Relaxed structures: P-3m1 PdTe2(0001) on Fd-3m HfMo2(111)

7 cells of PdTe2(0001) on 4 of HfMo2(111), with [41-50] along [10-1]; the film is strained by −0.7% and −0.7% in the plane and +1.1% along its normal. The learned potential PET-MAD placed the film on the substrate, for up to three pairs of terminations. DFT then relaxed up to 6 Å on each side of the interface, with the rest of the substrate held and the rest of the film rigid, and the same atoms of each slab alone.

The interface (24 Hf, 48 Mo, 21 Pd and 42 Te atoms), relaxed in r2SCAN+rVV10:
135
Lattice="10.6565 0 0 -5.3282 9.2288 0 0 0 40.32" pbc="T T F"
Mo -0.001 0.01 6.618
Mo 5.328 0.01 6.618
Mo -2.665 4.624 6.618
Mo 2.663 4.624 6.618
Hf 0.005 3.092 7.079
Hf 5.333 3.092 7.079
Hf -2.659 7.706 7.079
Hf 2.669 7.706 7.079
Mo 1.351 0.783 8.545
Mo 3.988 0.783 8.548
Mo 6.68 0.783 8.545
Mo 9.316 0.783 8.548
Mo 2.669 3.063 8.546
Mo 7.997 3.063 8.546
Mo -1.313 5.397 8.545
Mo 1.324 5.397 8.548
Mo 4.016 5.397 8.545
Mo 6.652 5.397 8.548
Mo 0.005 7.678 8.546
Mo 5.333 7.678 8.546
Hf 0.003 3.08 10.188
Hf 5.331 3.08 10.188
Hf -2.661 7.695 10.188
Hf 2.667 7.695 10.188
Mo 2.667 1.539 10.709
Mo 7.995 1.539 10.709
Mo 0.003 6.153 10.709
Mo 5.331 6.153 10.709
Hf 0.001 0.003 11.271
Hf 5.33 0.003 11.271
Hf -2.663 4.617 11.271
Hf 2.665 4.617 11.271
Mo 2.664 0 12.884
Mo 7.992 0 12.884
Mo -1.332 2.307 12.884
Mo 1.332 2.307 12.884
Mo 3.996 2.307 12.884
Mo 6.66 2.307 12.884
Mo 0 4.614 12.884
Mo 5.328 4.614 12.884
Mo -3.996 6.922 12.884
Mo -1.332 6.922 12.884
Mo 1.332 6.922 12.884
Mo 3.996 6.922 12.884
Hf 0.004 0.005 14.526
Hf 5.324 0.006 14.526
Hf 2.666 4.61 14.485
Hf 7.994 4.607 14.524
Mo -2.669 7.672 15.034
Mo 0.004 3.072 15.08
Mo 5.335 3.084 15.078
Mo 2.664 7.687 15.066
Hf 2.671 1.533 15.631
Hf 7.993 1.537 15.559
Hf -0.005 6.14 15.617
Hf 5.34 6.148 15.628
Mo -0.023 1.46 17.209
Mo -1.351 3.833 17.243
Mo 1.399 3.899 17.201
Mo 3.921 3.881 17.215
Mo 6.726 3.852 17.197
Mo 2.687 6.095 17.194
Mo -1.39 8.433 17.175
Mo -3.974 8.455 17.237
Mo 1.265 8.52 17.16
Mo 4.014 8.479 17.211
Mo 5.337 1.531 17.281
Mo -2.675 6.103 17.315
Hf 8 1.48 18.59
Hf 0.062 6.192 18.806
Hf 2.658 1.589 18.879
Hf 5.356 6.208 18.861
Te 0.243 3.297 19.616
Te 5.085 3.4 19.631
Te 2.652 7.457 19.581
Te -0.479 9.047 19.71
Te -4.739 8.95 19.893
Te -2.534 5.886 20.1
Te 7.935 1.868 21.305
Pd 0.11 5.258 21.529
Pd 3.548 2.395 21.615
Pd 4.236 6.776 21.619
Pd -2.694 8.176 21.667
Pd 7.328 4.229 22.192
Pd 6.193 0.202 22.255
Pd -0.437 1.248 22.331
Te 2.597 4.794 22.321
Te 6.361 6.466 23.123
Te -0.501 7.372 23.058
Te 1.998 1.025 23.21
Te 5.571 2.632 23.447
Te 3.152 8.601 23.358
Te -0.91 3.594 23.486
Te 4.169 0.573 25.729
Te 7.974 1.891 25.729
Te 1.124 3.21 25.729
Te 4.93 4.528 25.729
Te -1.921 5.846 25.729
Te 1.885 7.165 25.729
Te 5.691 8.483 25.729
Pd 6.451 0.134 27.116
Pd -0.4 1.452 27.116
Pd 3.406 2.77 27.116
Pd 7.212 4.089 27.116
Pd 0.361 5.407 27.116
Pd 4.167 6.726 27.116
Pd -2.683 8.044 27.116
Te 1.884 1.014 28.502
Te 5.69 2.332 28.502
Te -1.161 3.651 28.502
Te 2.645 4.969 28.502
Te 6.451 6.287 28.502
Te -0.4 7.606 28.502
Te 3.406 8.924 28.502
Te 4.172 0.57 30.979
Te 7.978 1.888 30.979
Te 1.127 3.207 30.979
Te 4.933 4.525 30.979
Te -1.917 5.843 30.979
Te 1.889 7.162 30.979
Te 5.694 8.48 30.979
Pd 6.455 0.131 32.339
Pd -0.396 1.45 32.339
Pd 3.41 2.768 32.339
Pd 7.216 4.086 32.339
Pd 0.366 5.405 32.339
Pd 4.172 6.723 32.339
Pd -2.679 8.042 32.339
Te 1.887 1.01 33.726
Te 5.693 2.328 33.726
Te -1.158 3.647 33.726
Te 2.648 4.965 33.726
Te 6.454 6.284 33.726
Te -0.396 7.602 33.726
Te 3.409 8.92 33.726

The strained slab of P-3m1 PdTe2(0001) alone (21 Pd and 42 Te atoms), relaxed in r2SCAN+rVV10:
63
Lattice="10.6565 0 0 -5.3282 9.2288 0 0 0 26.88" pbc="T T F"
Te 4.135 0.632 6.831
Te 7.941 1.951 6.831
Te 1.09 3.269 6.831
Te 4.896 4.588 6.831
Te -1.954 5.905 6.832
Te 1.852 7.224 6.832
Te 5.657 8.541 6.832
Pd 6.419 0.193 8.217
Pd -0.432 1.511 8.217
Pd 3.374 2.829 8.216
Pd 7.18 4.147 8.217
Pd 0.33 5.465 8.217
Pd 4.135 6.784 8.219
Pd -2.715 8.102 8.217
Te 1.852 1.071 9.575
Te 5.657 2.389 9.576
Te -1.193 3.708 9.576
Te 2.615 5.026 9.573
Te 6.419 6.344 9.577
Te -0.431 7.663 9.576
Te 3.374 8.982 9.576
Te 4.138 0.637 12.053
Te 7.944 1.955 12.053
Te 1.094 3.274 12.053
Te 4.9 4.592 12.053
Te -1.951 5.911 12.053
Te 1.855 7.229 12.053
Te 5.661 8.547 12.053
Pd 6.42 0.198 13.439
Pd -0.43 1.516 13.439
Pd 3.376 2.834 13.439
Pd 7.182 4.153 13.439
Pd 0.331 5.471 13.439
Pd 4.137 6.79 13.439
Pd -2.714 8.108 13.439
Te 1.853 1.078 14.825
Te 5.659 2.396 14.825
Te -1.191 3.715 14.825
Te 2.615 5.033 14.825
Te 6.421 6.351 14.825
Te -0.43 7.67 14.825
Te 3.376 8.988 14.825
Te 4.142 0.634 17.303
Te 7.948 1.952 17.303
Te 1.097 3.271 17.303
Te 4.903 4.589 17.303
Te -1.947 5.907 17.303
Te 1.858 7.226 17.303
Te 5.664 8.544 17.303
Pd 6.425 0.195 18.662
Pd -0.426 1.514 18.662
Pd 3.38 2.832 18.662
Pd 7.186 4.151 18.662
Pd 0.335 5.469 18.662
Pd 4.141 6.787 18.662
Pd -2.709 8.106 18.662
Te 1.857 1.074 20.049
Te 5.663 2.392 20.049
Te -1.188 3.711 20.049
Te 2.618 5.029 20.049
Te 6.424 6.348 20.049
Te -0.427 7.666 20.049
Te 3.379 8.984 20.049

The interface (24 Hf, 48 Mo, 21 Pd and 42 Te atoms), relaxed in r2SCAN+rVV10:
135
Lattice="10.6565 0 0 -5.3282 9.2288 0 0 0 40.32" pbc="T T F"
Mo 1.289 0.737 7.026
Mo 4.044 0.738 7.025
Mo 6.617 0.737 7.026
Mo 9.372 0.738 7.025
Mo 2.661 3.127 7.035
Mo 7.989 3.127 7.035
Mo -1.375 5.351 7.026
Mo 1.38 5.352 7.025
Mo 3.953 5.351 7.026
Mo 6.708 5.352 7.025
Mo -0.003 7.741 7.035
Mo 5.325 7.741 7.035
Hf 0 3.077 8.5
Hf 5.328 3.077 8.5
Hf -2.665 7.692 8.5
Hf 2.664 7.692 8.5
Mo 2.664 1.537 9.081
Mo 7.992 1.537 9.081
Mo 0 6.152 9.081
Mo 5.328 6.152 9.081
Hf 5.326 0 9.619
Hf 10.654 0 9.619
Hf 2.662 4.615 9.619
Hf 7.99 4.615 9.619
Mo -1.331 2.306 11.219
Mo 1.331 2.306 11.219
Mo 3.998 2.306 11.219
Mo 6.66 2.306 11.219
Mo -0.001 4.61 11.217
Mo 5.327 4.61 11.217
Mo -3.995 6.921 11.219
Mo -1.333 6.92 11.219
Mo 1.334 6.921 11.219
Mo 3.996 6.92 11.219
Mo -2.666 9.224 11.217
Mo 2.663 9.224 11.217
Hf 0 0 12.836
Hf 5.328 0 12.836
Hf -2.664 4.614 12.836
Hf 2.664 4.614 12.836
Mo 0.001 3.078 13.387
Mo 5.323 3.09 13.381
Mo -2.672 7.68 13.386
Mo 2.678 7.684 13.384
Hf 2.645 1.531 13.917
Hf 8.001 1.557 13.915
Hf 0.016 6.137 13.922
Hf 5.332 6.151 13.967
Mo 5.311 1.545 15.491
Mo -1.332 8.432 15.49
Mo 1.355 8.466 15.491
Mo -0.009 1.526 15.586
Mo 1.348 3.839 15.582
Mo -1.33 3.857 15.588
Mo 3.956 3.855 15.578
Mo 6.624 3.855 15.603
Mo -2.656 6.1 15.583
Mo 2.707 6.178 15.601
Mo -3.99 8.406 15.606
Mo 4.041 8.488 15.572
Hf 2.602 1.457 17.036
Hf 7.967 1.625 17.04
Hf 0.104 6.129 17.061
Hf 5.34 6.139 17.241
Mo 0.013 9.2 17.613
Mo 7.928 4.561 17.88
Mo 2.672 4.721 17.857
Mo -5.259 9.195 17.873
Hf 5.134 2.889 18.111
Hf -2.437 7.591 18.124
Hf 2.644 7.932 18.103
Hf 0 3.072 18.161
Te 2.507 2.647 19.706
Te 8.982 1.129 19.753
Te -0.865 5.484 19.777
Te 6.277 4.363 20.114
Te 5.251 0.041 20.214
Te 3.059 6.24 20.223
Te -4.234 8.005 20.191
Pd 0.49 0.926 21.628
Pd 4.525 2.228 21.588
Pd 8.363 3.7 21.608
Pd -1.723 7.574 21.564
Pd 2.165 8.707 21.581
Pd 1.426 4.779 21.69
Pd 5.228 6.186 21.802
Te 2.784 0.556 22.931
Te 6.868 1.847 22.862
Te 0.566 7.011 22.949
Te -0.123 3.103 22.974
Te 3.757 4.31 23.084
Te -3.106 5.856 23.118
Te 4.321 8.34 23.143
Te 5.209 0.036 25.398
Te 9.015 1.355 25.398
Te 2.165 2.673 25.398
Te 5.971 3.991 25.398
Te -0.88 5.31 25.398
Te 2.926 6.628 25.398
Te -3.925 7.947 25.398
Pd 0.641 0.915 26.785
Pd 4.447 2.234 26.785
Pd 8.252 3.552 26.785
Pd 1.402 4.87 26.785
Pd 5.208 6.189 26.785
Pd -1.643 7.507 26.785
Pd 2.163 8.826 26.785
Te 2.924 0.477 28.171
Te 6.73 1.796 28.171
Te -0.12 3.114 28.171
Te 3.686 4.432 28.171
Te -3.165 5.751 28.171
Te 0.641 7.069 28.171
Te 4.447 8.387 28.171
Te 5.213 0.033 30.648
Te 9.019 1.352 30.648
Te 2.168 2.67 30.648
Te 5.974 3.989 30.648
Te -0.877 5.307 30.648
Te 2.929 6.625 30.648
Te -3.921 7.944 30.648
Pd 0.645 0.913 32.007
Pd 4.451 2.232 32.007
Pd 8.257 3.55 32.007
Pd 1.406 4.868 32.007
Pd 5.212 6.187 32.007
Pd -1.638 7.505 32.007
Pd 2.167 8.823 32.007
Te 2.928 0.473 33.395
Te 6.734 1.792 33.395
Te -0.117 3.11 33.395
Te 3.689 4.429 33.395
Te -3.162 5.747 33.395
Te 0.644 7.065 33.395
Te 4.45 8.384 33.395
